Relaxed crystal structures

Ca2(NO3)(OH)3 (P-62m), relaxed in r2SCAN:
{"group": "P-62m", "cell": {"a": 6.325, "c": 3.338}, "sites": [["Ca", "2c", "1/3", "2/3", 0], ["N", "1a", 0, 0, 0], ["H", "3g", 0.3062, 0, 0.5], ["O", "3f", 0.8023, 0, 0], ["O", "3g", 0.4582, 0, 0.5]]}

CaMgSi2N4 (I-4), relaxed in r2SCAN:
{"group": "I-4", "cell": {"a": 4.972, "c": 7.3}, "sites": [["Si", "2a", 0, 0, 0], ["Si", "2c", 0, 0.5, 0.25], ["Ca", "2b", 0, 0, 0.5], ["Mg", "2d", 0, 0.5, 0.75], ["N", "8g", 0.1657, 0.2361, 0.1353]]}

Ca2MgSi3N6 (P1), relaxed in PBE:
{"group": "P1", "cell": {"a": 5.715, "b": 5.726, "c": 5.104, "alpha": 90.12, "beta": 89.78, "gamma": 59.64}, "sites": [["Ca", "1a", 0.687, 0.313, 0.5], ["Ca", "1a", 0.307, 0.6896, 0.0128], ["Si", "1a", 0.0106, 0.3365, 0.0253], ["Si", "1a", 0.3209, 0.0162, 0.5403], ["Mg", "1a", 0.6593, 0.9879, 0.0323], ["Si", "1a", 0.9792, 0.6663, 0.5415], ["N", "1a", 0.1026, 0.3404, 0.3745], ["N", "1a", 0.3001, 0.0803, 0.8726], ["N", "1a", 0.6525, 0.8969, 0.4275], ["N", "1a", 0.9553, 0.6304, 0.8747], ["N", "1a", 0.7339, 0.297, 1.0164], ["N", "1a", 0.2131, 0.7786, 0.4814]]}

Ca2BeSi3N6 (P1), relaxed in PBE:
{"group": "P1", "cell": {"a": 5.502, "b": 5.572, "c": 4.969, "alpha": 90.21, "beta": 89.96, "gamma": 59.93}, "sites": [["Ca", "1a", 0.68, 0.32, 0.5], ["Ca", "1a", 0.3134, 0.7142, 0.0091], ["Si", "1a", 0.0128, 0.3538, 0.0246], ["Si", "1a", 0.3302, 0.0394, 0.5386], ["Be", "1a", 0.6679, 1.004, 0.0322], ["Si", "1a", 0.9688, 0.6933, 0.5397], ["N", "1a", 0.0976, 0.364, 0.3786], ["N", "1a", 0.3373, 0.1147, 0.8773], ["N", "1a", 0.6531, 0.9192, 0.3823], ["N", "1a", 0.9106, 0.6767, 0.8815], ["N", "1a", 0.7569, 0.265, 1.0068], ["N", "1a", 0.2213, 0.7948, 0.4972]]}

Ca2BeSi3N6 (P1), relaxed in r2SCAN:
{"group": "P1", "cell": {"a": 5.462, "b": 5.533, "c": 4.939, "alpha": 90.23, "beta": 90, "gamma": 59.97}, "sites": [["Ca", "1a", 0.68, 0.32, 0.5], ["Ca", "1a", 0.3143, 0.714, 0.0088], ["Si", "1a", 0.0144, 0.3533, 0.0239], ["Si", "1a", 0.3304, 0.0396, 0.5372], ["Be", "1a", 0.6686, 0.0031, 0.0309], ["Si", "1a", 0.9689, 0.6929, 0.5383], ["N", "1a", 0.1, 0.364, 0.3767], ["N", "1a", 0.3376, 0.1158, 0.8749], ["N", "1a", 0.6531, 0.9168, 0.3813], ["N", "1a", 0.9105, 0.6751, 0.8791], ["N", "1a", 0.7601, 0.2626, 0.0073], ["N", "1a", 0.2188, 0.7974, 0.4976]]}

CaAlSiN3 (Cc), relaxed in r2SCAN:
{"group": "Cc", "cell": {"a": 5.346, "b": 10.285, "c": 5.046, "beta": 94.91}, "sites": [["Ca", "4a", 0, 0.0921, 0], ["Si", "4a", 0.0116, 0.4182, -0.0013], ["Al", "4a", -0.0048, 0.7398, -0.0111], ["N", "4a", 0.4422, 0.0714, 0.1479], ["N", "4a", 0.3227, 0.3861, 0.0721], ["N", "4a", 0.3351, 0.7939, 0.1281]]}

Ca2ZnSi3N6 (P1), relaxed in PBE:
{"group": "P1", "cell": {"a": 5.667, "b": 5.717, "c": 5.091, "alpha": 90.15, "beta": 89.93, "gamma": 59.77}, "sites": [["Ca", "1a", 0.687, 0.313, 0.5], ["Ca", "1a", 0.3139, 0.7019, 0.0138], ["Si", "1a", 0.0178, 0.3441, 0.027], ["Si", "1a", 0.3254, 0.0246, 0.5402], ["Zn", "1a", 0.6727, 0.9958, 0.0333], ["Si", "1a", 0.9824, 0.6742, 0.5412], ["N", "1a", 0.1062, 0.3487, 0.3765], ["N", "1a", 0.3108, 0.0908, 0.8733], ["N", "1a", 0.6566, 0.903, 0.4227], ["N", "1a", 0.9577, 0.6396, 0.8758], ["N", "1a", 0.7383, 0.3053, 0.0115], ["N", "1a", 0.2164, 0.7879, 0.4842]]}

CaGaSiN3 (Cc), relaxed in PBE:
{"group": "Cc", "cell": {"a": 10.02, "b": 5.768, "c": 5.127, "beta": 90.07}, "sites": [["Ca", "4a", 0, 0.3153, 0.5], ["Si", "4a", 0.1699, 0.1566, 0.0286], ["Ga", "4a", 0.8241, 0.1625, 0.0338], ["N", "4a", 0.2007, 0.1118, 0.3681], ["N", "4a", 0.7874, 0.1487, 0.4076], ["N", "4a", 0.0085, 0.2629, 0.9846]]}

CaAlSiN3 (Cm), relaxed in r2SCAN:
{"group": "Cm", "cell": {"a": 5.606, "b": 9.809, "c": 5.09, "beta": 89.67}, "sites": [["Ca", "2a", 0.313, 0, 0.5], ["Ca", "2a", 0.6908, 0, -0.0083], ["Si", "4b", 0.1594, 0.1738, 0.0301], ["Al", "4b", 0.842, 0.1751, 0.5208], ["N", "4b", 0.1377, 0.2035, 0.361], ["N", "4b", 0.8856, 0.2245, 0.8851], ["N", "2a", 0.2208, 0, 0.9744], ["N", "2a", 0.7324, 0, 0.5042]]}

Li2CaTiO4 (I-42m), relaxed in PBE:
{"group": "I-42m", "cell": {"a": 5.177, "c": 6.913}, "sites": [["Ti", "2a", 0, 0, 0], ["Ca", "2b", 0, 0, 0.5], ["Li", "4d", 0, 0.5, 0.25], ["O", "8i", 0.2097, 0.2097, 0.1451]]}

K2CaTiO4 (I-4), relaxed in r2SCAN:
{"group": "I-4", "cell": {"a": 5.906, "c": 8.266}, "sites": [["Ti", "2a", 0, 0, 0], ["Ca", "2c", 0, 0.5, 0.25], ["K", "2b", 0, 0, 0.5], ["K", "2d", 0, 0.5, 0.75], ["O", "8g", 0.1531, 0.2111, 0.1187]]}

Rb2CaTiO4 (I-4), relaxed in r2SCAN:
{"group": "I-4", "cell": {"a": 6.09, "c": 8.333}, "sites": [["Ti", "2a", 0, 0, 0], ["Ca", "2c", 0, 0.5, 0.25], ["Rb", "2b", 0, 0, 0.5], ["Rb", "2d", 0, 0.5, 0.75], ["O", "8g", 0.1336, 0.2129, 0.1196]]}
